Relaxed structures: Fm-3m TiN(100) on Cmc21 BaZnF4(010)

8 cells of TiN(100) on 3 of BaZnF4(010), with [001] along [100]; the film is strained by +2.1% and −0.5% in the plane and −0.1% along its normal. The learned potential PET-MAD placed the film on the substrate, for up to three pairs of terminations. DFT then relaxed up to 6 Å on each side of the interface, with the rest of the substrate held and the rest of the film rigid, and the same atoms of each slab alone.

The interface (18 Ba, 72 F, 48 N, 48 Ti and 18 Zn atoms), relaxed in r2SCAN+rVV10:
204
Lattice="4.2128 0 0 0 17.294 0 0 0 46.08" pbc="T T F"
F 2.104 4.337 6.682
F 2.104 10.102 6.682
F 2.104 15.867 6.682
F 2.106 1.526 7.11
F 2.106 7.291 7.11
F 2.106 13.056 7.11
Ba 4.21 2.943 7.622
Ba 4.21 8.707 7.622
Ba 4.21 14.472 7.622
Zn 2.106 5.641 8.12
Zn 2.106 11.405 8.12
Zn 2.106 17.17 8.12
F 0.001 5.594 8.375
F 0.001 11.359 8.375
F 0.001 17.123 8.375
F 2.108 3.821 9.206
F 2.108 9.586 9.206
F 2.108 15.351 9.206
F 2.107 0.862 9.869
F 2.107 6.627 9.869
F 2.107 12.391 9.869
F 0.001 2.649 10.609
F 0.001 8.413 10.609
F 0.001 14.178 10.609
Zn 2.106 2.677 10.805
Zn 2.106 8.441 10.805
Zn 2.106 14.206 10.805
Ba 0 5.754 11.585
Ba 0 11.519 11.585
Ba 0 17.284 11.585
F 2.106 4.236 11.974
F 2.106 10.001 11.974
F 2.106 15.766 11.974
F 2.106 1.475 12.379
F 2.106 7.24 12.379
F 2.106 13.005 12.379
F 0 4.358 13.806
F 0 10.122 13.806
F 0 15.887 13.806
F 0 1.354 14.21
F 0 7.119 14.21
F 0 12.883 14.21
Ba 2.106 2.872 14.599
Ba 2.106 8.636 14.599
Ba 2.106 14.401 14.599
Zn 0 5.557 15.392
Zn 0 11.321 15.392
Zn 0 17.086 15.392
F 2.106 5.519 15.565
F 2.106 11.284 15.565
F 2.106 17.048 15.565
F 0 3.696 16.274
F 0 9.46 16.274
F 0 15.225 16.274
F 0 0.813 17.074
F 0 6.578 17.074
F 0 12.343 17.074
F 2.106 2.637 17.783
F 2.106 8.401 17.783
F 2.106 14.166 17.783
Zn 0 2.674 17.955
Zn 0 8.439 17.955
Zn 0 14.204 17.955
Ba 2.106 5.754 18.748
Ba 2.106 11.519 18.748
Ba 2.106 17.284 18.748
F 0 4.236 19.137
F 0 10.001 19.137
F 0 15.766 19.137
F 0 1.475 19.542
F 0 7.24 19.542
F 0 13.005 19.542
F 2.106 4.358 20.969
F 2.106 10.122 20.969
F 2.106 15.887 20.969
F 2.106 1.354 21.373
F 2.106 7.119 21.373
F 2.106 12.883 21.373
Ba 4.201 2.857 21.762
Ba 4.208 8.608 21.769
Ba 0.024 14.42 21.814
Zn 2.074 5.547 22.548
Zn 2.091 11.333 22.54
Zn 2.129 17.083 22.527
F 4.18 5.538 22.741
F 4.196 11.265 22.703
F 0.023 17.097 22.705
F 2.067 3.674 23.379
F 2.227 15.305 23.506
F 2.056 9.6 23.706
F 2.039 6.761 24.12
F 2.093 0.724 24.255
F 2.092 12.374 24.279
F 0.148 14.308 24.693
F 4.141 2.501 24.781
Zn 2.044 2.588 25.069
Zn 2.348 14.142 25.2
F 4.117 8.384 25.287
Zn 2.01 8.373 25.427
Ba 4.183 11.159 25.514
Ba 4.106 5.619 25.651
Ba 4.203 17.103 25.706
F 2.023 4.269 25.957
F 2.027 15.623 26.391
F 2.021 10.067 26.475
F 1.856 1.519 26.685
F 1.927 6.846 26.688
F 3.286 13.094 26.692
N 3.851 6.333 28.744
N 3.83 10.662 28.729
N 3.823 2.011 28.799
N 1.718 4.166 28.815
N 1.726 8.515 28.849
N 1.662 12.86 28.804
N 3.804 15.041 28.803
Ti 1.718 1.982 28.878
Ti 1.742 6.392 28.89
Ti 1.725 10.621 28.894
Ti 3.769 12.91 28.851
Ti 1.7 15.045 28.922
N 1.694 17.149 28.861
Ti 3.821 4.142 28.974
Ti 3.833 8.499 28.964
Ti 3.8 17.153 29.047
N 1.711 2.027 30.917
Ti 1.714 4.18 30.944
N 3.822 4.183 30.929
N 1.724 6.345 30.912
Ti 3.833 6.336 30.931
N 3.826 8.52 30.927
N 1.711 10.672 30.897
Ti 3.821 10.715 30.909
Ti 1.685 12.829 30.917
N 3.798 12.835 30.892
N 1.698 15.003 30.92
Ti 3.82 2.026 30.965
Ti 1.718 8.508 30.962
Ti 3.808 14.958 30.956
N 3.808 17.145 30.974
Ti 1.699 17.179 30.992
Ti 1.71 2.025 33.022
Ti 3.818 4.188 33.02
Ti 1.714 6.35 33.01
Ti 3.819 8.505 33.01
Ti 1.709 10.678 33.003
N 3.815 10.674 33.047
Ti 3.809 12.834 33.005
Ti 1.705 14.985 33.019
Ti 3.812 17.166 33.037
N 3.816 2.03 33.073
N 1.712 4.187 33.064
N 3.82 6.348 33.058
N 1.713 8.512 33.066
N 1.705 12.833 33.052
N 3.81 14.993 33.068
N 1.706 17.153 33.083
N 1.71 2.025 35.138
N 3.817 4.187 35.138
N 1.71 6.349 35.138
N 3.817 8.51 35.138
N 1.71 10.672 35.138
N 3.817 12.834 35.138
N 1.71 14.995 35.138
N 3.817 17.157 35.138
Ti 3.815 2.026 35.166
Ti 1.709 4.188 35.166
Ti 3.815 6.349 35.166
Ti 1.709 8.511 35.166
Ti 3.815 10.673 35.166
Ti 1.709 12.835 35.166
Ti 3.815 14.996 35.166
Ti 1.709 17.158 35.166
Ti 1.708 2.024 37.242
Ti 3.815 4.186 37.242
Ti 1.708 6.348 37.242
Ti 3.815 8.509 37.242
Ti 1.708 10.671 37.242
Ti 3.815 12.833 37.242
Ti 1.708 14.995 37.242
Ti 3.815 17.156 37.242
N 3.816 2.024 37.262
N 1.71 4.185 37.262
N 3.816 6.347 37.262
N 1.71 8.509 37.262
N 3.816 10.671 37.262
N 1.71 12.832 37.262
N 3.816 14.994 37.262
N 1.71 17.156 37.262
Ti 3.817 2.023 39.235
Ti 1.71 4.184 39.235
Ti 3.817 6.346 39.235
Ti 1.71 8.508 39.235
Ti 3.817 10.67 39.235
Ti 1.71 12.832 39.235
Ti 3.817 14.993 39.235
Ti 1.71 17.155 39.235
N 1.711 2.026 39.409
N 3.818 4.188 39.409
N 1.711 6.35 39.409
N 3.818 8.511 39.409
N 1.711 10.673 39.409
N 3.818 12.835 39.409
N 1.711 14.997 39.409
N 3.818 17.158 39.409

The strained slab of Fm-3m TiN(100) alone (48 N and 48 Ti atoms), relaxed in r2SCAN+rVV10:
96
Lattice="4.2128 0 0 0 17.294 0 0 0 24" pbc="T T F"
N 3.809 2.019 6.688
N 1.703 4.181 6.688
N 3.809 6.343 6.688
N 1.703 8.504 6.688
N 3.809 10.666 6.688
N 1.703 12.828 6.688
N 3.809 14.989 6.688
N 1.703 17.151 6.688
Ti 1.703 2.019 6.851
Ti 3.809 4.181 6.851
Ti 1.703 6.342 6.851
Ti 3.809 8.504 6.851
Ti 1.703 10.666 6.851
Ti 3.809 12.828 6.851
Ti 1.703 14.989 6.851
Ti 3.809 17.151 6.851
N 1.703 2.02 8.825
N 3.809 4.18 8.825
N 1.703 6.343 8.825
N 3.81 8.504 8.825
N 1.703 10.666 8.825
N 3.81 12.828 8.825
N 1.703 14.99 8.825
N 3.81 17.151 8.825
Ti 3.81 2.019 8.86
Ti 1.703 4.182 8.86
Ti 3.81 6.342 8.86
Ti 1.703 8.505 8.86
Ti 3.809 10.667 8.86
Ti 1.703 12.827 8.86
Ti 3.809 14.99 8.86
Ti 1.704 17.152 8.86
Ti 1.704 2.019 10.917
Ti 3.81 4.181 10.917
Ti 1.703 6.342 10.917
Ti 3.809 8.504 10.917
Ti 1.703 10.666 10.917
Ti 3.81 12.828 10.917
Ti 1.703 14.99 10.917
Ti 3.81 17.151 10.917
N 3.81 2.019 10.97
N 1.704 4.181 10.97
N 3.81 6.343 10.971
N 1.703 8.504 10.97
N 3.809 10.666 10.97
N 1.703 12.828 10.97
N 3.81 14.99 10.97
N 1.704 17.151 10.97
N 1.704 2.019 13.041
N 3.811 4.181 13.041
N 1.704 6.343 13.041
N 3.811 8.505 13.041
N 1.704 10.666 13.041
N 3.811 12.828 13.041
N 1.704 14.99 13.041
N 3.811 17.152 13.041
Ti 3.809 2.02 13.07
Ti 1.702 4.182 13.07
Ti 3.809 6.344 13.07
Ti 1.702 8.505 13.07
Ti 3.809 10.667 13.07
Ti 1.702 12.829 13.07
Ti 3.809 14.991 13.07
Ti 1.702 17.152 13.07
Ti 1.702 2.018 15.145
Ti 3.809 4.18 15.145
Ti 1.702 6.342 15.145
Ti 3.809 8.504 15.145
Ti 1.702 10.666 15.145
Ti 3.809 12.827 15.145
Ti 1.702 14.989 15.145
Ti 3.809 17.151 15.145
N 3.81 2.018 15.165
N 1.704 4.18 15.165
N 3.81 6.342 15.165
N 1.704 8.503 15.165
N 3.81 10.665 15.165
N 1.704 12.827 15.165
N 3.81 14.989 15.165
N 1.704 17.15 15.165
Ti 3.811 2.017 17.138
Ti 1.704 4.179 17.138
Ti 3.811 6.341 17.138
Ti 1.704 8.502 17.138
Ti 3.811 10.664 17.138
Ti 1.704 12.826 17.138
Ti 3.811 14.988 17.138
Ti 1.704 17.149 17.138
N 1.705 2.021 17.312
N 3.812 4.182 17.312
N 1.705 6.344 17.312
N 3.812 8.506 17.312
N 1.705 10.668 17.312
N 3.812 12.829 17.312
N 1.705 14.991 17.312
N 3.812 17.153 17.312
